Relaxed structures from a DFT study of interstitial C at the coincidence interface of NiAl(110) with Ru(0001)

They can include metastable forms and reference structures, such as a clean host or a free molecule. Learned potentials proposed many of the starting structures, and made any amorphous part.

A periodic cell (Al56CNi56Ru60), relaxed in r2SCAN with the first 31 atoms held:
173
Lattice="0 8.0993 0 -11.4542 -4.0497 0 -1.27 0 22.9982" pbc="T T T"
Ru -9.828 -2.694 18.972
Ru -12.131 -1.323 18.952
Ru -7.493 -1.332 18.971
Ru -9.79 0.001 18.965
Ru -5.289 0.001 19.039
Ru -12.131 1.324 18.952
Ru -7.493 1.334 18.971
Ru -2.93 1.272 18.964
Ru -9.828 2.695 18.972
Ru -5.188 2.766 18.962
Ru -12.036 4.05 19.011
Ru -7.566 4.05 18.987
Ru -5.188 5.334 18.962
Ru -2.93 6.829 18.964
Ru -2.924 4.05 19.089
Al -11.429 -2.161 21.174
Al -8.602 -2.043 21.175
Ni -7.287 0.001 21.225
Ni -4.118 0.001 21.246
Ni -1.669 0.001 21.24
Al -5.777 1.871 21.181
Al -8.602 2.044 21.175
Al -11.429 2.162 21.174
Al -2.874 2.252 21.186
Ni -9.928 4.05 21.223
Ni -4.55 4.05 21.21
Ni -1.196 4.05 21.193
Al -2.874 5.849 21.186
Al -5.777 6.229 21.181
Ni -10.062 0.001 21.402
Ni -7.091 4.05 21.38
Ni -8.752 -2.057 0.23
Ni -5.874 -2.017 0.237
Al -4.429 -0.01 0.213
Ni -8.754 2.038 0.23
Ni -5.876 1.996 0.232
Ni -3.013 2.024 0.201
Ni -0.162 2.027 0.199
Al -10.206 4.041 0.196
Al -1.585 4.041 0.212
Ni -3.017 6.054 0.205
Ni -0.159 6.054 0.2
Al -10.191 -0.012 0.297
Al -7.314 -0.012 0.274
Al -1.593 -0.013 0.298
Al -7.305 4.04 0.257
Al -4.436 4.037 0.308
Ni -8.741 4.027 2.241
Al -10.167 -2.052 2.255
Al -7.298 -2.047 2.267
Ni -8.732 -0.024 2.281
Ni -5.854 -0.021 2.254
Ni -3.009 -0.025 2.276
Al -10.168 2.006 2.258
Al -7.3 2.003 2.263
Al -4.428 1.999 2.259
Al -1.57 2.002 2.253
Ni -5.867 4.028 2.281
Ni -2.986 4.024 2.27
Ni -0.152 4.026 2.27
Al -4.428 6.055 2.266
Al -1.571 6.05 2.256
Ni -0.134 8.075 2.264
Ni -11.575 -2.062 4.28
Ni -8.718 -2.055 4.286
Al -10.151 -0.035 4.286
Al -7.273 -0.035 4.289
Al -4.423 -0.035 4.293
Al -1.553 -0.035 4.286
Ni -11.578 1.991 4.286
Ni -8.717 1.984 4.284
Ni -5.851 1.999 4.28
Ni -2.984 1.988 4.28
Al -10.143 4.014 4.279
Al -7.297 4.015 4.284
Al -4.411 4.016 4.284
Al -1.55 4.016 4.282
Ni -5.851 6.034 4.294
Ni -2.983 6.043 4.295
Al -10.138 -2.071 6.315
Al -7.273 -2.073 6.316
Ni -5.833 -0.06 6.33
Ni -11.571 -0.042 6.302
Ni -8.703 -0.046 6.298
Ni -2.969 -0.045 6.308
Al -10.137 1.982 6.315
Al -7.27 1.974 6.307
Al -4.397 1.97 6.305
Al -1.527 1.98 6.305
Ni -11.55 4.001 6.298
Ni -8.72 4.005 6.313
Ni -5.838 3.997 6.286
Ni -2.945 4.005 6.288
Al -4.396 6.029 6.319
Al -1.535 6.03 6.323
Al -4.353 3.992 8.246
Al -7.27 -0.057 8.323
Al -4.369 -0.078 8.349
Al -1.509 -0.054 8.28
Al -10.133 -0.049 8.281
Ni -5.814 1.942 8.33
Ni -8.7 1.991 8.349
Ni -2.917 1.979 8.337
Al -7.276 3.995 8.285
Ni -11.554 -2.065 8.375
Ni -8.707 -2.09 8.356
Ni -11.544 1.969 8.383
Al -10.138 4.005 8.367
Al -1.512 4.009 8.362
Ni -5.821 6.014 8.364
Ni -2.941 6.012 8.386
Ni -5.761 4.005 10.102
Ni -8.759 -0.073 10.224
Ni -5.931 -0.054 10.339
Ni -2.686 -0.08 10.349
Al -4.277 1.723 10.294
Ni -11.707 4.013 10.345
Al -10.079 -2.219 10.415
Al -7.225 -2.068 10.418
Ni -11.289 -0.027 10.39
Al -7.253 1.947 10.393
Al -10.063 2.138 10.404
Al -1.5 2.212 10.396
Ni -8.576 4.007 10.361
Ni -3.132 4.044 10.353
Al -1.499 5.817 10.416
Al -4.415 6.174 10.415
C -5.343 2.879 11.53
Ru -1.424 4.056 12.518
Ru -8.329 -2.695 12.627
Ru -10.613 -1.274 12.639
Ru -5.971 -1.325 12.627
Ru -8.241 0.016 12.618
Ru -3.733 -0.013 12.612
Ru -10.601 1.29 12.647
Ru -6.016 1.331 12.598
Ru -1.406 1.278 12.639
Ru -8.332 2.724 12.637
Ru -3.636 2.727 12.585
Ru -10.514 4.055 12.554
Ru -1.405 6.832 12.642
Ru -6.064 4.198 12.679
Ru -3.638 5.42 12.653
Ru -9.827 -2.686 14.743
Ru -12.122 -1.348 14.725
Ru -7.521 -1.341 14.745
Ru -9.795 0.004 14.722
Ru -12.117 1.355 14.725
Ru -7.515 1.362 14.732
Ru -2.955 1.352 14.71
Ru -9.828 2.696 14.749
Ru -7.548 4.058 14.736
Ru -2.941 6.766 14.736
Ru -5.245 0.013 14.762
Ru -5.226 2.722 14.781
Ru -2.951 4.047 14.76
Ru -12.081 4.055 14.773
Ru -5.212 5.415 14.751
Ru -10.549 4.053 16.846
Ru -1.409 4.054 16.814
Ru -10.571 -1.336 16.871
Ru -5.975 -1.349 16.863
Ru -8.267 0.004 16.874
Ru -3.716 0.005 16.857
Ru -10.571 1.338 16.874
Ru -1.4 1.346 16.879
Ru -5.979 1.358 16.871
Ru -8.279 2.7 16.885
Ru -3.674 2.701 16.888
Ru -6.007 4.06 16.891
Ru -8.28 5.402 16.864
Ru -3.671 5.401 16.902
Ru -1.396 6.76 16.882

A slab (Al56CNi56Ru60), relaxed in r2SCAN with the first 31 atoms held:
173
Lattice="0 8.0993 0 -11.4542 -4.0497 0 0 0 33.82" pbc="T T F"
Ru -9.828 -2.691 12.832
Ru -7.493 -1.33 12.831
Ru -9.79 0.003 12.825
Ru -7.493 1.337 12.831
Ru -2.93 1.274 12.824
Ru -9.828 2.698 12.832
Ru -0.677 2.729 12.812
Ru -5.188 2.769 12.822
Ru -7.566 4.053 12.847
Ru -5.188 5.337 12.822
Ru -0.677 5.376 12.812
Ru -2.93 6.832 12.824
Ru -5.289 0.003 12.898
Ru -0.582 0.003 12.871
Ru -2.924 4.053 12.949
Al -11.429 -2.158 15.034
Al -8.602 -2.04 15.035
Al -5.777 -1.868 15.041
Al -5.777 1.874 15.041
Al -8.602 2.047 15.035
Al -11.429 2.165 15.034
Al -2.874 2.255 15.046
Al -2.874 5.851 15.046
Ni -7.287 0.003 15.085
Ni -4.118 0.003 15.106
Ni -1.669 0.003 15.1
Ni -9.928 4.053 15.083
Ni -4.55 4.053 15.07
Ni -1.196 4.053 15.053
Ni -7.091 4.053 15.24
Ni -10.062 0.003 15.262
C -7.5 4.054 5.447
Ru -8.302 -2.619 6.436
Ru -8.301 2.628 6.436
Ru -10.557 -1.337 6.51
Ru -5.932 -1.299 6.524
Ru -8.246 0.005 6.503
Ru -3.667 0.008 6.522
Ru -10.555 1.345 6.511
Ru -5.932 1.308 6.526
Ru -1.374 1.357 6.517
Ru -3.67 2.691 6.513
Ru -10.604 4.056 6.515
Ru -5.869 4.055 6.452
Ru -1.4 4.055 6.509
Ru -3.669 5.417 6.511
Ru -1.375 6.749 6.518
Ru -9.793 -2.693 8.577
Ru -7.506 -1.349 8.587
Ru -9.791 0.004 8.584
Ru -5.215 0.005 8.581
Ru -0.634 0.004 8.586
Ru -7.507 1.357 8.589
Ru -2.92 1.355 8.594
Ru -9.794 2.7 8.575
Ru -5.217 2.705 8.585
Ru -0.634 2.705 8.585
Ru -7.503 4.053 8.601
Ru -2.931 4.055 8.591
Ru -5.216 5.404 8.585
Ru -0.634 5.402 8.583
Ru -2.92 6.754 8.592
Ru -8.269 -2.7 10.727
Ru -5.967 -1.352 10.747
Ru -10.559 -1.339 10.738
Ru -8.261 0.004 10.723
Ru -3.711 0.004 10.707
Ru -10.558 1.345 10.739
Ru -1.388 1.346 10.748
Ru -5.967 1.359 10.746
Ru -8.27 2.707 10.728
Ru -3.675 2.703 10.741
Ru -10.545 4.053 10.712
Ru -5.991 4.054 10.738
Ru -1.403 4.053 10.683
Ru -3.675 5.405 10.74
Ru -1.388 6.761 10.75
Ni -10.042 -2.045 17.094
Ni -7.16 -2.002 17.095
Al -8.601 0.002 17.136
Al -5.717 0.003 17.074
Al -0.038 0.003 17.058
Ni -7.16 2.007 17.095
Ni -4.3 2.036 17.066
Ni -1.449 2.038 17.063
Ni -10.041 2.051 17.094
Al -8.59 4.053 17.119
Al -2.874 4.052 17.076
Ni -4.3 6.069 17.066
Ni -1.449 6.067 17.063
Al -2.879 0.003 17.159
Al -5.722 4.052 17.171
Al -0.026 4.053 17.158
Al -8.601 -2.023 19.129
Al -5.73 -2.02 19.128
Ni -10.037 0.002 19.142
Ni -7.156 0.002 19.115
Ni -4.311 0.002 19.135
Ni -1.437 0.002 19.127
Al -8.601 2.028 19.129
Al -5.73 2.025 19.128
Al -2.873 2.028 19.123
Al -0.018 2.024 19.124
Ni -10.044 4.052 19.105
Ni -7.169 4.052 19.145
Ni -4.289 4.052 19.139
Ni -1.457 4.052 19.137
Al -2.874 6.076 19.123
Al -0.018 6.081 19.124
Ni -10.034 -2.02 21.153
Ni -7.169 -2.026 21.155
Al -8.597 0.002 21.154
Al -5.739 0.002 21.157
Al -2.873 0.002 21.153
Al -0.008 0.002 21.152
Ni -10.035 2.024 21.153
Ni -7.169 2.03 21.156
Ni -4.304 2.026 21.158
Ni -1.442 2.025 21.157
Al -8.608 4.052 21.152
Al -5.734 4.052 21.159
Al -2.872 4.052 21.164
Al -0.014 4.052 21.158
Ni -4.303 6.077 21.16
Ni -1.442 6.078 21.156
Al -8.602 -2.023 23.173
Al -5.738 -2.023 23.175
Ni -10.032 0.002 23.194
Ni -7.17 0.001 23.192
Ni -4.306 0.002 23.192
Ni -1.44 0.002 23.19
Al -8.602 2.026 23.173
Al -5.738 2.027 23.175
Al -2.873 2.026 23.176
Al -0.01 2.026 23.174
Ni -10.033 4.051 23.191
Ni -7.172 4.051 23.194
Ni -4.305 4.052 23.196
Ni -1.441 4.051 23.197
Al -2.873 6.077 23.176
Al -0.01 6.076 23.174
Ni -10.032 -2.023 25.184
Ni -7.17 -2.024 25.184
Al -8.601 0.001 25.212
Al -5.738 0.001 25.212
Al -2.873 0.001 25.21
Al -0.01 0.001 25.212
Ni -10.032 2.025 25.185
Ni -7.17 2.027 25.184
Ni -4.306 2.026 25.184
Ni -1.441 2.026 25.186
Al -8.601 4.051 25.212
Al -5.738 4.051 25.212
Al -2.874 4.051 25.215
Al -0.009 4.051 25.213
Ni -4.306 6.076 25.186
Ni -1.441 6.076 25.185
Ni -10.032 0.001 27.125
Ni -7.171 0.001 27.124
Ni -4.304 0.001 27.123
Ni -1.443 0.001 27.124
Ni -10.032 4.051 27.124
Ni -7.168 4.051 27.125
Ni -4.308 4.051 27.126
Ni -1.44 4.051 27.126
Al -8.601 -2.024 27.307
Al -5.738 -2.023 27.306
Al -8.601 2.026 27.307
Al -5.738 2.025 27.306
Al -2.874 2.026 27.306
Al -0.009 2.026 27.307
Al -2.873 6.075 27.306
Al -0.01 6.076 27.307

A slab (Al56CNi56Ru60), relaxed in r2SCAN with the first 31 atoms held:
173
Lattice="0 8.0993 0 -11.4542 -4.0497 0 0 0 33.82" pbc="T T F"
Ru -9.828 -2.691 12.832
Ru -7.493 -1.33 12.831
Ru -9.79 0.003 12.825
Ru -7.493 1.337 12.831
Ru -2.93 1.274 12.824
Ru -9.828 2.698 12.832
Ru -0.677 2.729 12.812
Ru -5.188 2.769 12.822
Ru -7.566 4.053 12.847
Ru -5.188 5.337 12.822
Ru -0.677 5.376 12.812
Ru -2.93 6.832 12.824
Ru -5.289 0.003 12.898
Ru -0.582 0.003 12.871
Ru -2.924 4.053 12.949
Al -11.429 -2.158 15.034
Al -8.602 -2.04 15.035
Al -5.777 -1.868 15.041
Al -5.777 1.874 15.041
Al -8.602 2.047 15.035
Al -11.429 2.165 15.034
Al -2.874 2.255 15.046
Al -2.874 5.851 15.046
Ni -7.287 0.003 15.085
Ni -4.118 0.003 15.106
Ni -1.669 0.003 15.1
Ni -9.928 4.053 15.083
Ni -4.55 4.053 15.07
Ni -1.196 4.053 15.053
Ni -7.091 4.053 15.24
Ni -10.062 0.003 15.262
C -9.001 4.052 5.38
Ru -8.21 -2.63 6.396
Ru -8.21 2.635 6.398
Ru -10.628 4.058 6.386
Ru -5.951 -1.353 6.522
Ru -10.565 -1.3 6.512
Ru -8.259 0.006 6.519
Ru -3.667 0.006 6.519
Ru -10.566 1.31 6.512
Ru -5.951 1.359 6.523
Ru -1.381 1.363 6.521
Ru -3.683 2.7 6.516
Ru -5.915 4.056 6.521
Ru -1.383 4.053 6.517
Ru -3.681 5.408 6.517
Ru -1.382 6.744 6.522
Ru -9.794 -2.696 8.575
Ru -7.501 -1.336 8.626
Ru -9.787 0.003 8.58
Ru -5.213 0.004 8.582
Ru -0.641 0.003 8.619
Ru -7.5 1.341 8.629
Ru -2.922 1.356 8.588
Ru -9.794 2.703 8.576
Ru -5.216 2.704 8.593
Ru -0.633 2.698 8.586
Ru -7.506 4.052 8.566
Ru -2.929 4.052 8.592
Ru -5.215 5.404 8.595
Ru -0.634 5.408 8.586
Ru -2.922 6.749 8.587
Ru -8.269 -2.702 10.72
Ru -5.962 -1.351 10.739
Ru -10.558 -1.34 10.737
Ru -8.267 0.003 10.744
Ru -3.707 0.003 10.703
Ru -10.558 1.346 10.736
Ru -5.961 1.357 10.739
Ru -8.269 2.708 10.722
Ru -3.673 2.701 10.743
Ru -10.546 4.053 10.69
Ru -5.997 4.053 10.739
Ru -1.402 4.053 10.681
Ru -3.672 5.404 10.743
Ru -1.389 1.347 10.751
Ru -1.388 6.758 10.752
Ni -10.042 -2.045 17.093
Ni -7.16 -2.001 17.095
Al -8.601 0.003 17.136
Al -5.716 0.003 17.074
Al -0.038 0.003 17.058
Ni -7.161 2.008 17.095
Ni -4.301 2.037 17.066
Ni -1.449 2.038 17.064
Ni -10.041 2.052 17.093
Al -8.59 4.053 17.119
Al -2.874 4.053 17.076
Ni -4.3 6.069 17.066
Ni -1.449 6.068 17.063
Al -2.879 0.004 17.159
Al -5.722 4.053 17.171
Al -0.026 4.053 17.157
Al -8.602 -2.022 19.129
Al -5.731 -2.019 19.128
Ni -10.038 0.003 19.142
Ni -7.157 0.003 19.116
Ni -4.312 0.003 19.135
Ni -1.438 0.004 19.127
Al -8.602 2.029 19.129
Al -5.731 2.026 19.128
Al -2.874 2.029 19.123
Al -0.018 2.025 19.124
Ni -10.045 4.053 19.103
Ni -7.17 4.053 19.145
Ni -4.29 4.053 19.139
Ni -1.457 4.054 19.136
Al -2.874 6.077 19.123
Al -0.018 6.082 19.123
Ni -10.035 -2.018 21.153
Ni -7.17 -2.025 21.155
Al -8.597 0.003 21.154
Al -5.74 0.003 21.157
Al -2.874 0.003 21.154
Al -0.008 0.003 21.152
Ni -10.036 2.025 21.153
Ni -7.17 2.031 21.156
Ni -4.304 2.027 21.158
Ni -1.443 2.026 21.157
Al -8.609 4.053 21.152
Al -5.735 4.053 21.159
Al -2.873 4.053 21.164
Al -0.015 4.053 21.158
Ni -4.304 6.079 21.16
Ni -1.443 6.079 21.156
Al -8.603 -2.022 23.173
Al -5.739 -2.022 23.175
Ni -10.034 0.003 23.195
Ni -7.171 0.003 23.192
Ni -4.307 0.003 23.192
Ni -1.441 0.003 23.191
Al -8.603 2.028 23.173
Al -5.739 2.028 23.175
Al -2.874 2.027 23.177
Al -0.011 2.027 23.174
Ni -10.034 4.053 23.191
Ni -7.173 4.053 23.193
Ni -4.306 4.053 23.196
Ni -1.442 4.052 23.197
Al -2.874 6.078 23.176
Al -0.011 6.078 23.174
Ni -10.033 -2.021 25.184
Ni -7.171 -2.023 25.184
Al -8.602 0.003 25.212
Al -5.739 0.003 25.212
Al -2.874 0.003 25.21
Al -0.011 0.003 25.212
Ni -10.034 2.027 25.185
Ni -7.171 2.028 25.185
Ni -4.307 2.028 25.184
Ni -1.442 2.028 25.186
Al -8.603 4.052 25.212
Al -5.739 4.053 25.212
Al -2.875 4.053 25.216
Al -0.011 4.053 25.213
Ni -4.307 6.077 25.186
Ni -1.442 6.077 25.185
Ni -10.033 0.003 27.126
Ni -7.172 0.003 27.124
Ni -4.305 0.003 27.124
Ni -1.444 0.003 27.124
Ni -10.033 4.052 27.124
Ni -7.17 4.052 27.125
Ni -4.31 4.052 27.126
Ni -1.441 4.052 27.126
Al -8.602 -2.023 27.307
Al -5.739 -2.021 27.306
Al -8.602 2.028 27.307
Al -5.739 2.027 27.306
Al -2.875 2.028 27.306
Al -0.011 2.027 27.307
Al -2.875 6.077 27.306
Al -0.011 6.078 27.307

A slab (Al56CNi56Ru60), relaxed in r2SCAN with the first 31 atoms held:
173
Lattice="0 8.0993 0 -11.4542 -4.0497 0 0 0 33.82" pbc="T T F"
Ru -9.828 -2.691 12.832
Ru -7.493 -1.33 12.831
Ru -9.79 0.003 12.825
Ru -7.493 1.337 12.831
Ru -2.93 1.274 12.824
Ru -9.828 2.698 12.832
Ru -0.677 2.729 12.812
Ru -5.188 2.769 12.822
Ru -7.566 4.053 12.847
Ru -5.188 5.337 12.822
Ru -0.677 5.376 12.812
Ru -2.93 6.832 12.824
Ru -5.289 0.003 12.898
Ru -0.582 0.003 12.871
Ru -2.924 4.053 12.949
Al -11.429 -2.158 15.034
Al -8.602 -2.04 15.035
Al -5.777 -1.868 15.041
Al -5.777 1.874 15.041
Al -8.602 2.047 15.035
Al -11.429 2.165 15.034
Al -2.874 2.255 15.046
Al -2.874 5.851 15.046
Ni -7.287 0.003 15.085
Ni -4.118 0.003 15.106
Ni -1.669 0.003 15.1
Ni -9.928 4.053 15.083
Ni -4.55 4.053 15.07
Ni -1.196 4.053 15.053
Ni -7.091 4.053 15.24
Ni -10.062 0.003 15.262
Ru -8.252 -2.7 6.512
Ru -5.961 -1.351 6.513
Ru -10.545 -1.344 6.512
Ru -8.248 0.006 6.511
Ru -3.679 0.006 6.515
Ru -10.545 1.349 6.512
Ru -5.962 1.357 6.514
Ru -1.383 1.355 6.515
Ru -8.253 2.706 6.512
Ru -3.672 2.697 6.514
Ru -10.538 4.055 6.505
Ru -5.963 4.055 6.519
Ru -1.385 4.055 6.508
Ru -3.673 5.409 6.515
Ru -1.383 6.751 6.515
Ru -9.795 -2.693 8.586
Ru -7.506 -1.348 8.592
Ru -9.793 0.002 8.575
Ru -5.219 0.002 8.579
Ru -0.631 0.003 8.587
Ru -7.506 1.353 8.593
Ru -2.922 1.353 8.586
Ru -9.796 2.698 8.586
Ru -5.214 2.705 8.592
Ru -0.631 2.7 8.581
Ru -7.505 4.052 8.574
Ru -2.928 4.052 8.588
Ru -5.214 5.4 8.594
Ru -0.631 5.406 8.581
Ru -2.923 6.752 8.584
Ru -8.268 -2.701 10.733
Ru -10.56 -1.337 10.742
Ru -5.968 -1.349 10.73
Ru -8.264 0.003 10.732
Ru -3.708 0.003 10.7
Ru -10.56 1.343 10.741
Ru -1.39 1.345 10.745
Ru -5.967 1.355 10.729
Ru -8.268 2.706 10.734
Ru -3.672 2.701 10.743
Ru -10.546 4.052 10.7
Ru -5.995 4.053 10.741
Ru -1.402 4.053 10.681
Ru -3.672 5.404 10.742
Ru -1.39 6.759 10.746
Ni -10.04 -2.043 17.092
Ni -7.161 -2 17.094
Al -8.601 0.003 17.133
Al -5.716 0.003 17.072
Al -0.034 0.003 17.06
Ni -10.039 2.049 17.093
Ni -7.161 2.006 17.094
Ni -4.302 2.037 17.067
Ni -1.448 2.038 17.064
Al -8.59 4.053 17.122
Al -2.876 4.053 17.076
Ni -4.301 6.068 17.067
Ni -1.449 6.068 17.064
Al -2.878 0.003 17.16
Al -5.727 4.053 17.174
Al -0.026 4.053 17.156
Al -8.602 -2.025 19.13
Al -5.736 -2.021 19.13
Ni -10.034 0.003 19.136
Ni -7.16 0.003 19.11
Ni -4.315 0.003 19.131
Ni -1.431 0.003 19.128
Al -8.601 2.032 19.131
Al -5.736 2.027 19.129
Al -2.874 2.029 19.122
Al -0.013 2.023 19.124
Ni -10.039 4.053 19.116
Ni -4.296 4.053 19.14
Ni -1.455 4.053 19.133
Al -2.874 6.077 19.122
Al -0.013 6.083 19.124
Ni -7.174 4.053 19.158
Al -8.597 0.003 21.147
Al -5.741 0.003 21.147
Al -2.875 0.003 21.142
Al -0.013 4.053 21.147
Al -11.446 -4.047 21.162
Ni -10.027 -2.012 21.161
Ni -7.178 -2.018 21.166
Ni -10.027 2.018 21.163
Ni -7.178 2.024 21.165
Ni -4.312 2.03 21.155
Ni -1.434 2.023 21.154
Al -8.609 4.053 21.175
Al -5.751 4.053 21.169
Al -2.871 4.052 21.153
Ni -4.312 6.076 21.157
Ni -1.434 6.082 21.153
Al -11.453 -2.024 23.179
Al -8.603 -2.025 23.205
Al -5.75 -2.023 23.18
Ni -10.026 0.003 23.166
Ni -7.178 0.003 23.164
Ni -4.319 0.002 23.171
Ni -1.439 0.003 23.166
Al -11.453 2.029 23.179
Al -8.602 2.031 23.205
Al -5.75 2.029 23.18
Al -2.873 2.027 23.158
Ni -10.013 4.052 23.243
Ni -7.194 4.053 23.246
Ni -4.306 4.053 23.171
Ni -1.429 4.053 23.175
Al -2.873 6.078 23.158
Ni -10.036 -2.02 25.228
Ni -7.169 -2.021 25.227
Al -8.602 0.003 25.197
Al -5.734 0.003 25.2
Al -2.869 0.004 25.167
Al -0.047 0.003 25.181
Ni -10.035 2.025 25.228
Ni -7.167 2.027 25.227
Ni -4.3 2.017 25.165
Ni -1.449 2.038 25.166
Al -5.702 4.052 25.181
Al -2.879 4.052 25.172
Al -0.014 4.052 25.201
Ni -4.299 6.088 25.166
Ni -1.449 6.067 25.166
Al -8.602 4.052 25.332
Ni -10.034 0.003 27.121
Ni -7.171 0.002 27.119
Ni -4.231 0.002 27.104
Ni -1.476 0.003 27.114
Ni -4.275 4.053 27.116
Ni -1.514 4.053 27.106
Al -5.659 -1.956 27.313
Al -5.659 1.961 27.315
Al -2.874 2.028 27.311
Al -0.09 2.093 27.316
Ni -10.355 4.053 27.25
Ni -6.847 4.052 27.252
Al -0.09 6.013 27.314
Al -2.874 6.077 27.312
Al -8.601 -2.013 27.354
Al -8.601 2.018 27.354
C -8.601 4.053 27.658
